Relaxed surfaces of CsRbHf8Sc6N16 (P2/m)

Miller indices refer to the conventional cell with roughly a = 5.6 Å, b = 3.2 Å, c = 22.6 Å, beta = 94.7°. A slab's termination, or an adsorbate's site, needn't be the most stable one. Unless it was free, the lattice is the bulk crystal's, which may come from another functional.

A (001) slab (2 Cs, 16 Hf, 32 N, 2 Rb and 12 Sc atoms), relaxed in r2SCAN with the first 44 atoms held:
64
Lattice="6.4488 0 0 3.2227 5.5858 0 0 0 38.916" pbc="T T F"
N 4.826 2.787 12.993
N 8.055 2.79 12.994
N 6.442 5.583 12.994
N 9.662 5.58 12.993
Sc 3.217 1.858 14.257
Sc 6.442 1.858 14.256
Sc 4.828 4.651 14.256
Sc 8.053 4.651 14.257
N 1.604 0.927 15.597
N 4.829 0.927 15.598
N 3.216 3.72 15.598
N 6.44 3.719 15.597
Hf 4.828 2.789 16.872
Hf 8.052 2.788 16.872
Hf 6.439 5.581 16.872
Hf 9.664 5.581 16.872
N 3.216 1.858 18.134
N 6.441 1.858 18.134
N 4.828 4.651 18.134
N 8.052 4.651 18.134
Sc 1.604 0.926 19.458
Sc 4.828 0.926 19.458
Sc 3.215 3.719 19.458
Sc 6.439 3.719 19.458
N 4.827 2.788 20.782
N 8.051 2.788 20.782
N 6.438 5.581 20.782
N 9.663 5.581 20.782
Hf 3.215 1.857 22.044
Hf 6.44 1.857 22.044
Hf 4.826 4.65 22.044
Hf 8.051 4.65 22.044
N 1.603 0.926 23.319
N 4.827 0.926 23.318
N 3.214 3.719 23.318
N 6.439 3.719 23.319
Sc 4.826 2.787 24.659
Sc 8.05 2.787 24.66
Sc 6.437 5.58 24.66
Sc 9.662 5.58 24.659
N 3.217 1.858 25.923
N 6.437 1.856 25.922
N 4.824 4.649 25.922
N 8.053 4.651 25.923
Cs 6.434 0 8.259
Rb 6.444 3.716 8.372
N 3.217 1.857 10.611
N 6.441 1.868 10.591
N 4.837 4.646 10.59
N 8.043 4.645 10.59
Hf 1.614 0.932 11.511
Hf 4.82 0.931 11.511
Hf 3.216 3.709 11.511
Hf 6.44 3.72 11.588
Hf 6.439 3.719 27.328
Hf 1.594 0.921 27.405
Hf 4.837 0.921 27.405
Hf 3.215 3.73 27.405
N 4.836 2.793 28.326
N 8.042 2.793 28.326
N 6.437 5.57 28.326
N 9.662 5.581 28.305
Rb 6.435 3.722 30.544
Cs 3.222 1.852 30.657

A (113) slab (4 Cs, 32 Hf, 64 N, 4 Rb and 24 Sc atoms), relaxed in r2SCAN with the first 52 atoms held:
128
Lattice="6.4488 0 0 3.2109 24.3868 0 0 0 26.7236" pbc="T T F"
N 3.217 6.575 11.495
N 6.445 6.575 11.497
Hf 3.218 16.362 11.513
Hf 6.443 16.362 11.513
Hf 1.604 4.898 11.809
Hf 4.832 4.893 11.809
N 4.83 14.84 11.891
N 8.055 14.84 11.891
Cs 1.613 1.067 12.245
Rb 4.837 1.067 12.245
Sc 3.218 13.261 12.245
Sc 6.443 13.261 12.245
N 3.217 22.875 12.19
N 6.445 22.889 12.198
N 3.22 3.646 12.301
N 6.441 3.632 12.293
N 1.607 11.681 12.6
N 4.831 11.681 12.6
Hf 4.833 21.623 12.682
Hf 8.053 21.628 12.682
Hf 3.219 10.159 12.978
Hf 6.443 10.159 12.978
N 3.22 19.946 12.996
N 6.441 19.947 12.994
N 1.606 8.626 13.352
N 4.83 8.625 13.351
Sc 4.829 18.423 13.372
Sc 8.054 18.424 13.372
Sc 3.219 7.03 13.7
Sc 6.443 7.031 13.7
N 3.217 16.828 13.72
N 6.442 16.829 13.721
N 1.604 5.508 14.076
N 4.832 5.507 14.078
Hf 4.83 15.295 14.094
Hf 8.054 15.295 14.094
Hf 3.219 3.826 14.39
Hf 6.44 3.831 14.39
N 3.217 13.773 14.472
N 6.442 13.773 14.472
Cs 0 0 14.826
Rb 3.224 0 14.826
Sc 1.605 12.193 14.826
Sc 4.83 12.193 14.826
N 4.832 21.822 14.779
N 8.052 21.808 14.771
N 1.607 2.579 14.882
N 4.828 2.565 14.874
N 3.218 10.614 15.181
N 6.442 10.614 15.181
Hf 3.22 20.556 15.263
Hf 6.44 20.561 15.263
Cs 6.66 24.173 6.921
N 4.828 10.452 8.381
Sc 4.836 20.394 8.479
Sc 3.302 9.139 8.661
Sc 6.356 9.152 8.66
N 3.323 18.865 8.697
N 6.34 18.865 8.694
N 4.878 22.577 8.695
N 1.608 7.681 8.947
N 4.824 7.666 9.027
Hf 8.057 17.568 9.023
Hf 4.832 17.397 9.088
Rb 6.297 2.517 9.243
N 3.198 15.915 9.329
N 6.464 15.914 9.33
Hf 3.209 6.104 9.435
Hf 6.449 6.158 9.443
N 8.043 23.784 9.511
N 1.582 4.843 9.681
N 4.846 4.852 9.667
Sc 4.831 14.344 9.77
Sc 8.055 14.377 9.763
N 3.195 12.796 10.091
N 6.465 12.796 10.091
Hf 3.13 22.582 10.077
Hf 6.538 22.559 10.127
Hf 4.829 11.295 10.208
Hf 1.605 11.346 10.455
N 8.063 21.08 10.482
N 4.834 20.827 10.575
N 3.218 9.73 10.78
N 6.442 9.731 10.78
Sc 3.205 19.493 10.845
Sc 6.459 19.485 10.848
N 4.831 17.859 11.139
N 8.056 17.906 11.096
Sc 1.61 8.2 11.175
Sc 4.826 8.183 11.208
Hf 1.606 9.117 15.481
Hf 4.83 9.11 15.51
N 4.829 18.827 15.611
N 8.055 18.901 15.568
N 3.217 7.629 15.95
Sc 3.229 17.265 15.935
Sc 6.431 17.266 15.935
N 6.443 7.63 15.95
N 4.83 15.66 16.218
Sc 4.83 5.833 16.276
N 8.054 15.76 16.337
Sc 1.604 5.826 16.439
N 6.421 4.483 16.541
N 3.237 4.473 16.561
Hf 3.235 14.166 16.594
Hf 6.424 14.167 16.594
Hf 4.826 2.731 16.92
Hf 1.614 2.675 16.968
N 4.83 12.745 17.004
N 8.054 12.708 16.968
Sc 3.226 11.152 17.289
Sc 6.434 11.152 17.289
N 3.29 20.63 17.365
N 6.371 20.629 17.367
N 3.238 1.569 17.476
N 6.425 1.62 17.53
Hf 8.054 19.442 17.627
N 1.606 9.633 17.673
N 4.83 9.658 17.701
Hf 4.83 19.227 17.68
Rb 4.846 23.076 17.787
Hf 3.147 8.092 17.993
Hf 6.513 8.093 17.993
N 3.079 17.851 18.027
N 6.58 17.851 18.026
N 1.605 6.878 18.379
Sc 8.054 16.548 18.396
Cs 4.843 0.173 19.414

A (10-3) slab (3 Cs, 24 Hf, 48 N, 3 Rb and 18 Sc atoms), relaxed in r2SCAN with the first 46 atoms held:
96
Lattice="3.2252 0 0 0 27.0012 0 0 0 30.2807" pbc="T T F"
N 0 13.771 12.574
Hf 1.613 15.477 12.584
N 0 10.571 12.694
Sc 1.613 12.202 12.657
Hf 1.613 8.994 12.769
N 0 4.194 12.945
Sc 1.613 5.811 12.898
N 0 7.428 12.851
Rb 1.613 19.311 12.898
Hf 1.613 2.627 13.026
N 0 1.051 13.101
Sc 1.613 26.421 13.138
Hf 1.613 23.146 13.211
N 0 24.852 13.222
N 0 21.812 13.445
N 1.613 15.257 14.676
N 1.613 12.23 14.907
Hf 0 13.94 14.921
N 1.613 9.032 15.025
Sc 0 10.663 14.987
Hf 0 7.456 15.1
Sc 0 4.273 15.228
N 1.613 5.89 15.181
Cs 0 17.774 15.228
N 1.613 2.656 15.275
Hf 0 1.089 15.356
N 1.613 26.515 15.431
Hf 0 21.607 15.536
N 1.613 23.317 15.549
Sc 0 24.884 15.469
N 1.613 20.29 15.781
N 0 13.735 17.011
N 0 10.695 17.234
Hf 1.613 12.401 17.245
Sc 1.613 9.126 17.318
Hf 1.613 5.918 17.43
N 0 7.495 17.355
N 0 4.352 17.512
N 0 1.118 17.605
Sc 1.613 2.735 17.559
Rb 1.613 16.236 17.559
Hf 1.613 26.553 17.687
Sc 1.613 23.345 17.799
N 0 24.976 17.762
Hf 1.613 20.07 17.872
N 0 21.776 17.883
Rb 1.613 23.306 7.171
Sc 1.613 8.849 8.278
N 0 7.06 8.366
N 0 10.058 8.361
N 0 4.085 8.497
Hf 1.613 5.658 8.52
N 0 0.969 8.619
Sc 1.613 2.503 8.609
N 0 25.037 8.7
Hf 1.613 26.406 8.781
Cs 0 20.703 9.752
N 1.613 18.263 10.061
Hf 0 10.639 10.261
N 1.613 15.201 10.33
Hf 0 17.037 10.313
Sc 0 13.792 10.404
N 1.613 12.077 10.464
N 1.613 5.728 10.614
Sc 0 7.36 10.603
N 1.613 8.921 10.573
N 1.613 2.58 10.781
Hf 0 4.124 10.758
Hf 0 24.601 10.827
N 1.613 26.393 10.849
Sc 0 1.016 10.891
N 1.613 23.36 11.087
N 0 16.811 12.361
N 0 18.744 18.099
N 1.613 12.192 19.335
Sc 0 7.562 19.58
N 1.613 9.147 19.592
Hf 0 10.955 19.62
Hf 0 4.384 19.708
N 1.613 5.975 19.66
Sc 0 1.149 19.888
N 1.613 2.812 19.852
Hf 0 24.994 19.893
N 1.613 26.545 19.883
N 1.613 23.547 20.026
N 1.613 20.377 20.133
Sc 0 21.76 20.051
Hf 0 18.475 20.151
N 1.613 17.274 20.412
Cs 0 14.646 20.877
Hf 1.613 9.244 21.698
N 0 10.502 21.662
Sc 1.613 6.113 21.828
N 0 7.57 21.832
Hf 1.613 2.997 21.958
N 0 4.426 21.974

A (113) slab (4 Cs, 32 Hf, 64 N, 4 Rb and 24 Sc atoms), relaxed in r2SCAN with the first 48 atoms held:
128
Lattice="6.4488 0 0 3.2109 24.3868 0 0 0 26.3761" pbc="T T F"
Hf 3.217 5.966 11.461
Hf 6.445 5.961 11.461
N 3.219 15.907 11.543
N 6.443 15.907 11.543
N 4.83 23.943 11.842
Cs 3.226 2.135 11.898
Rb 6.45 2.135 11.898
N 1.605 4.699 11.945
Sc 4.832 14.328 11.898
Sc 8.056 14.328 11.898
N 8.058 23.956 11.85
N 4.833 4.713 11.953
N 3.22 12.749 12.252
N 6.444 12.748 12.252
Hf 3.218 22.695 12.334
Hf 6.446 22.69 12.334
Hf 1.607 11.226 12.63
Hf 4.832 11.226 12.63
N 4.833 21.014 12.648
N 8.054 21.014 12.646
N 3.219 9.693 13.004
N 6.443 9.693 13.003
Sc 3.218 19.491 13.024
Sc 6.442 19.49 13.024
Sc 1.608 8.098 13.352
Sc 4.832 8.098 13.352
N 4.83 17.895 13.372
N 8.055 17.896 13.373
N 3.217 6.575 13.728
N 6.445 6.575 13.73
Hf 3.218 16.362 13.746
Hf 6.443 16.362 13.746
Hf 1.604 4.898 14.042
Hf 4.832 4.893 14.042
N 4.83 14.84 14.124
N 8.055 14.84 14.124
N 3.217 22.875 14.423
N 6.445 22.889 14.431
Cs 1.613 1.067 14.479
Rb 4.837 1.067 14.479
N 3.22 3.646 14.534
N 6.441 3.632 14.526
Sc 3.218 13.261 14.479
Sc 6.443 13.261 14.479
N 1.607 11.681 14.833
N 4.831 11.681 14.833
Hf 4.833 21.623 14.915
Hf 8.053 21.628 14.915
Cs 4.835 1.759 7.158
Sc 1.607 10.181 8.354
Sc 4.832 10.171 8.352
N 4.831 19.681 8.419
N 8.056 19.678 8.418
N 3.22 8.802 8.596
N 6.443 8.802 8.597
Hf 3.22 18.528 8.693
Hf 6.443 18.527 8.692
Rb 1.589 3.298 8.914
Hf 1.607 7.193 9.075
Hf 4.831 7.16 9.069
N 4.831 16.818 9.089
N 8.056 16.817 9.09
N 3.247 0.523 9.17
N 6.442 0.578 9.23
N 3.205 5.94 9.306
N 6.458 5.94 9.303
Sc 3.219 15.398 9.416
Sc 6.444 15.398 9.416
N 4.831 13.813 9.76
N 8.056 13.813 9.76
Hf 4.824 23.842 9.759
Hf 8.061 23.813 9.808
Hf 3.22 12.377 10.079
Hf 6.443 12.377 10.079
N 3.216 22.084 10.166
N 6.448 22.072 10.186
Sc 4.832 20.719 10.275
Sc 8.056 20.71 10.277
N 1.607 10.777 10.437
N 4.832 10.776 10.436
Sc 3.221 9.264 10.833
Sc 6.442 9.263 10.833
N 3.219 18.868 10.807
N 6.443 18.866 10.806
N 1.608 7.672 11.111
N 4.831 7.664 11.102
Hf 4.831 17.429 11.2
Hf 8.055 17.429 11.2
Hf 3.219 10.159 15.176
Hf 6.444 10.16 15.176
N 3.219 19.925 15.274
N 6.442 19.917 15.265
Sc 4.828 18.324 15.543
Sc 8.057 18.325 15.543
N 1.607 8.723 15.57
N 4.831 8.721 15.569
N 3.218 16.812 15.94
N 6.443 16.812 15.939
Sc 3.218 6.87 16.101
Sc 6.443 6.879 16.099
N 1.602 5.517 16.191
N 4.834 5.505 16.21
Hf 4.83 15.212 16.297
Hf 8.055 15.212 16.297
Hf 3.226 3.747 16.617
Hf 6.438 3.775 16.568
N 3.219 13.776 16.616
N 6.443 13.776 16.616
Sc 1.606 12.191 16.96
Sc 4.831 12.191 16.96
N 4.846 2.624 17.146
N 4.845 21.649 17.071
N 8.041 21.648 17.073
N 1.593 2.679 17.206
N 3.219 10.77 17.287
N 6.443 10.771 17.286
Hf 3.219 20.429 17.307
Hf 6.443 20.395 17.301
Rb 6.461 24.291 17.463
Hf 1.607 9.061 17.684
Hf 4.83 9.061 17.684
N 4.83 18.786 17.78
N 8.056 18.786 17.779
N 3.219 7.908 17.957
N 6.443 7.91 17.958
Sc 3.218 17.417 18.024
Sc 6.443 17.408 18.023
Cs 6.453 1.443 19.218

A (10-2) slab (2 Cs, 16 Hf, 32 N, 2 Rb and 12 Sc atoms), relaxed in r2SCAN with the first 32 atoms held:
64
Lattice="3.2252 0 0 0 24.3751 0 0 0 29.4081" pbc="T T F"
Sc 1.613 1.704 12.289
N 1.613 11.5 12.303
N 0 0.18 12.671
Hf 0 9.968 12.678
Hf 1.613 22.879 12.987
N 1.613 8.446 13.057
Sc 0 6.868 13.412
N 0 16.496 13.353
Rb 1.613 19.055 13.412
N 0 21.614 13.472
N 1.613 5.289 13.768
Hf 1.613 15.231 13.838
Hf 0 3.767 14.147
N 0 13.555 14.154
N 1.613 2.235 14.522
Sc 1.613 12.031 14.536
Sc 0 0.641 14.871
N 0 10.437 14.884
N 1.613 23.494 15.249
Hf 1.613 8.904 15.259
N 0 7.382 15.639
Hf 0 21.813 15.563
N 1.613 15.416 15.933
Sc 1.613 5.804 15.994
Cs 0 17.991 15.994
N 1.613 20.567 16.055
N 0 4.225 16.349
Hf 0 14.17 16.425
Hf 1.613 2.704 16.729
N 1.613 12.489 16.739
N 0 1.17 17.104
Sc 0 10.966 17.117
N 0 18.154 7.992
Hf 1.613 17.129 8.558
N 0 15.406 9.136
Sc 1.613 14.1 9.51
Cs 0 20.252 9.585
N 0 12.405 9.84
Hf 1.613 11.02 10.244
N 0 9.462 10.504
N 1.613 17.542 10.655
Sc 1.613 7.91 10.953
N 0 6.301 11.231
Hf 0 16.356 11.211
N 1.613 14.572 11.625
Hf 1.613 4.846 11.699
N 0 3.306 11.918
Sc 0 13.119 12.004
Sc 1.613 23.93 17.404
N 1.613 9.363 17.486
Hf 0 7.826 17.707
N 0 22.489 17.784
N 1.613 6.371 18.174
Hf 1.613 20.718 18.218
Sc 0 4.764 18.453
N 0 19.532 18.77
N 1.613 3.218 18.899
Hf 0 1.658 19.162
N 1.613 0.283 19.568
Rb 1.613 16.963 19.728
Sc 0 22.964 19.907
N 1.613 21.67 20.278
Hf 0 19.933 20.877
N 1.613 18.929 21.442
